Relaxed crystal structures

Y2ScPd3 (Cmcm), relaxed in r2SCAN:
{"group": "Cmcm", "cell": {"a": 10.794, "b": 10.261, "c": 4.553}, "sites": [["Sc", "4c", 0, 0.1372, 0.25], ["Y", "8g", 0.3306, 0.1375, 0.25], ["Pd", "4c", 0, 0.4089, 0.25], ["Pd", "8g", 0.3511, 0.4153, 0.25]]}

Sc5RhPd3Cu (P4/nmm), relaxed in r2SCAN:
{"group": "P4/nmm", "origin": 2, "cell": {"a": 3.26, "c": 32.961}, "sites": [["Sc", "2c", 0.25, 0.25, 0.0353], ["Pd", "2c", 0.25, 0.25, 0.9142], ["Sc", "2c", 0.25, 0.25, 0.1362], ["Pd", "2c", 0.25, 0.25, 0.8129], ["Sc", "2c", 0.25, 0.25, 0.2378], ["Pd", "2c", 0.25, 0.25, 0.7112], ["Sc", "2c", 0.25, 0.25, 0.3395], ["Rh", "2c", 0.25, 0.25, 0.612], ["Sc", "2c", 0.25, 0.25, 0.4356], ["Cu", "2c", 0.25, 0.25, 0.5175]]}

LuSc4RhPd3Cu (P4/nmm), relaxed in r2SCAN:
{"group": "P4/nmm", "origin": 2, "cell": {"a": 3.295, "c": 33.108}, "sites": [["Lu", "2c", 0.25, 0.25, 0.042], ["Pd", "2c", 0.25, 0.25, 0.9033], ["Sc", "2c", 0.25, 0.25, 0.1444], ["Pd", "2c", 0.25, 0.25, 0.8051], ["Sc", "2c", 0.25, 0.25, 0.2438], ["Pd", "2c", 0.25, 0.25, 0.7073], ["Sc", "2c", 0.25, 0.25, 0.3427], ["Rh", "2c", 0.25, 0.25, 0.6102], ["Sc", "2c", 0.25, 0.25, 0.4367], ["Cu", "2c", 0.25, 0.25, 0.5176]]}

Sc8RuPd5Cu2 (P4/nmm), relaxed in r2SCAN:
{"group": "P4/nmm", "origin": 2, "cell": {"a": 3.264, "c": 52.702}, "sites": [["Sc", "2c", 0.25, 0.25, 0.0242], ["Cu", "2c", 0.25, 0.25, 0.9458], ["Sc", "2c", 0.25, 0.25, 0.0847], ["Pd", "2c", 0.25, 0.25, 0.8837], ["Sc", "2c", 0.25, 0.25, 0.1479], ["Pd", "2c", 0.25, 0.25, 0.8208], ["Sc", "2c", 0.25, 0.25, 0.2111], ["Pd", "2c", 0.25, 0.25, 0.7573], ["Sc", "2c", 0.25, 0.25, 0.2745], ["Pd", "2c", 0.25, 0.25, 0.6935], ["Sc", "2c", 0.25, 0.25, 0.3377], ["Pd", "2c", 0.25, 0.25, 0.6316], ["Sc", "2c", 0.25, 0.25, 0.4013], ["Ru", "2c", 0.25, 0.25, 0.5699], ["Sc", "2c", 0.25, 0.25, 0.4591], ["Cu", "2c", 0.25, 0.25, 0.511]]}

Sc8RuPd5CuAu (P4/nmm), relaxed in r2SCAN:
{"group": "P4/nmm", "origin": 2, "cell": {"a": 3.284, "c": 52.801}, "sites": [["Sc", "2c", 0.25, 0.25, 0.0221], ["Au", "2c", 0.25, 0.25, 0.9452], ["Sc", "2c", 0.25, 0.25, 0.0885], ["Pd", "2c", 0.25, 0.25, 0.8804], ["Sc", "2c", 0.25, 0.25, 0.1511], ["Pd", "2c", 0.25, 0.25, 0.8175], ["Sc", "2c", 0.25, 0.25, 0.214], ["Pd", "2c", 0.25, 0.25, 0.7546], ["Sc", "2c", 0.25, 0.25, 0.2767], ["Pd", "2c", 0.25, 0.25, 0.6918], ["Sc", "2c", 0.25, 0.25, 0.3392], ["Pd", "2c", 0.25, 0.25, 0.6307], ["Sc", "2c", 0.25, 0.25, 0.4021], ["Ru", "2c", 0.25, 0.25, 0.5694], ["Sc", "2c", 0.25, 0.25, 0.4595], ["Cu", "2c", 0.25, 0.25, 0.511]]}

LuSc7RuPd5CuAu (P4/nmm), relaxed in r2SCAN:
{"group": "P4/nmm", "origin": 2, "cell": {"a": 3.292, "c": 53.324}, "sites": [["Lu", "2c", 0.25, 0.25, 0.0256], ["Au", "2c", 0.25, 0.25, 0.9386], ["Sc", "2c", 0.25, 0.25, 0.0935], ["Pd", "2c", 0.25, 0.25, 0.8758], ["Sc", "2c", 0.25, 0.25, 0.1554], ["Pd", "2c", 0.25, 0.25, 0.8139], ["Sc", "2c", 0.25, 0.25, 0.2174], ["Pd", "2c", 0.25, 0.25, 0.7515], ["Sc", "2c", 0.25, 0.25, 0.2794], ["Pd", "2c", 0.25, 0.25, 0.6894], ["Sc", "2c", 0.25, 0.25, 0.3412], ["Pd", "2c", 0.25, 0.25, 0.6291], ["Sc", "2c", 0.25, 0.25, 0.4033], ["Ru", "2c", 0.25, 0.25, 0.5686], ["Sc", "2c", 0.25, 0.25, 0.46], ["Cu", "2c", 0.25, 0.25, 0.511]]}

Sc8NiRuPd5Hg (P4/nmm), relaxed in r2SCAN:
{"group": "P4/nmm", "origin": 2, "cell": {"a": 3.27, "c": 53.584}, "sites": [["Sc", "2c", 0.25, 0.25, 0.0213], ["Hg", "2c", 0.25, 0.25, 0.9428], ["Sc", "2c", 0.25, 0.25, 0.0944], ["Pd", "2c", 0.25, 0.25, 0.875], ["Sc", "2c", 0.25, 0.25, 0.1562], ["Pd", "2c", 0.25, 0.25, 0.813], ["Sc", "2c", 0.25, 0.25, 0.2183], ["Pd", "2c", 0.25, 0.25, 0.7506], ["Sc", "2c", 0.25, 0.25, 0.2806], ["Pd", "2c", 0.25, 0.25, 0.6881], ["Sc", "2c", 0.25, 0.25, 0.3426], ["Pd", "2c", 0.25, 0.25, 0.6274], ["Sc", "2c", 0.25, 0.25, 0.4052], ["Ru", "2c", 0.25, 0.25, 0.5675], ["Sc", "2c", 0.25, 0.25, 0.4623], ["Ni", "2c", 0.25, 0.25, 0.5115]]}

Sc8RuPd5CuHg (P4/nmm), relaxed in r2SCAN:
{"group": "P4/nmm", "origin": 2, "cell": {"a": 3.282, "c": 53.538}, "sites": [["Sc", "2c", 0.25, 0.25, 0.0213], ["Hg", "2c", 0.25, 0.25, 0.9432], ["Sc", "2c", 0.25, 0.25, 0.0939], ["Pd", "2c", 0.25, 0.25, 0.8757], ["Sc", "2c", 0.25, 0.25, 0.1555], ["Pd", "2c", 0.25, 0.25, 0.8137], ["Sc", "2c", 0.25, 0.25, 0.2175], ["Pd", "2c", 0.25, 0.25, 0.7515], ["Sc", "2c", 0.25, 0.25, 0.2794], ["Pd", "2c", 0.25, 0.25, 0.6892], ["Sc", "2c", 0.25, 0.25, 0.3412], ["Pd", "2c", 0.25, 0.25, 0.6289], ["Sc", "2c", 0.25, 0.25, 0.4034], ["Ru", "2c", 0.25, 0.25, 0.5685], ["Sc", "2c", 0.25, 0.25, 0.46], ["Cu", "2c", 0.25, 0.25, 0.5109]]}

Sc10RuRhPd6CuHg (P4/nmm), relaxed in r2SCAN:
{"group": "P4/nmm", "origin": 2, "cell": {"a": 3.274, "c": 66.633}, "sites": [["Sc", "2c", 0.25, 0.25, 0.0171], ["Hg", "2c", 0.25, 0.25, 0.9543], ["Sc", "2c", 0.25, 0.25, 0.0756], ["Pd", "2c", 0.25, 0.25, 0.8997], ["Sc", "2c", 0.25, 0.25, 0.1252], ["Pd", "2c", 0.25, 0.25, 0.8499], ["Sc", "2c", 0.25, 0.25, 0.175], ["Pd", "2c", 0.25, 0.25, 0.8003], ["Sc", "2c", 0.25, 0.25, 0.2249], ["Rh", "2c", 0.25, 0.25, 0.7513], ["Sc", "2c", 0.25, 0.25, 0.2725], ["Pd", "2c", 0.25, 0.25, 0.7022], ["Sc", "2c", 0.25, 0.25, 0.3224], ["Pd", "2c", 0.25, 0.25, 0.6525], ["Sc", "2c", 0.25, 0.25, 0.3721], ["Pd", "2c", 0.25, 0.25, 0.6038], ["Sc", "2c", 0.25, 0.25, 0.4222], ["Ru", "2c", 0.25, 0.25, 0.5551], ["Sc", "2c", 0.25, 0.25, 0.4678], ["Cu", "2c", 0.25, 0.25, 0.5087]]}

Sc10RuRhPd6CuHg (P4mm), relaxed in r2SCAN:
{"group": "P4mm", "cell": {"a": 3.282, "c": 33.064}, "sites": [["Sc", "1a", 0, 0, 0], ["Sc", "1a", 0, 0, 0.092], ["Sc", "1a", 0, 0, 0.192], ["Sc", "1a", 0, 0, 0.2914], ["Sc", "1a", 0, 0, 0.3866], ["Sc", "1a", 0, 0, 0.5042], ["Sc", "1a", 0, 0, 0.6039], ["Sc", "1a", 0, 0, 0.7038], ["Sc", "1a", 0, 0, 0.8], ["Sc", "1a", 0, 0, 0.8997], ["Ru", "1b", 0.5, 0.5, 0.0461], ["Pd", "1b", 0.5, 0.5, 0.1438], ["Pd", "1b", 0.5, 0.5, 0.2409], ["Rh", "1b", 0.5, 0.5, 0.339], ["Hg", "1b", 0.5, 0.5, 0.446], ["Pd", "1b", 0.5, 0.5, 0.5536], ["Pd", "1b", 0.5, 0.5, 0.6529], ["Cu", "1b", 0.5, 0.5, 0.7517], ["Pd", "1b", 0.5, 0.5, 0.851], ["Pd", "1b", 0.5, 0.5, 0.9485]]}

Sc10RuRhPd6CuHg (P4mm), relaxed in r2SCAN:
{"group": "P4mm", "cell": {"a": 4.643, "c": 16.523}, "sites": [["Sc", "2c", 0.5, 0, 0], ["Sc", "2c", 0.5, 0, 0.2062], ["Sc", "2c", 0.5, 0, 0.3983], ["Sc", "2c", 0.5, 0, 0.5988], ["Sc", "2c", 0.5, 0, 0.7992], ["Hg", "1a", 0, 0, 0.1037], ["Ru", "1b", 0.5, 0.5, 0.1007], ["Rh", "1a", 0, 0, 0.3044], ["Cu", "1b", 0.5, 0.5, 0.2992], ["Pd", "1a", 0, 0, 0.5001], ["Pd", "1b", 0.5, 0.5, 0.4997], ["Pd", "1a", 0, 0, 0.6976], ["Pd", "1b", 0.5, 0.5, 0.7002], ["Pd", "1a", 0, 0, 0.8963], ["Pd", "1b", 0.5, 0.5, 0.8995]]}
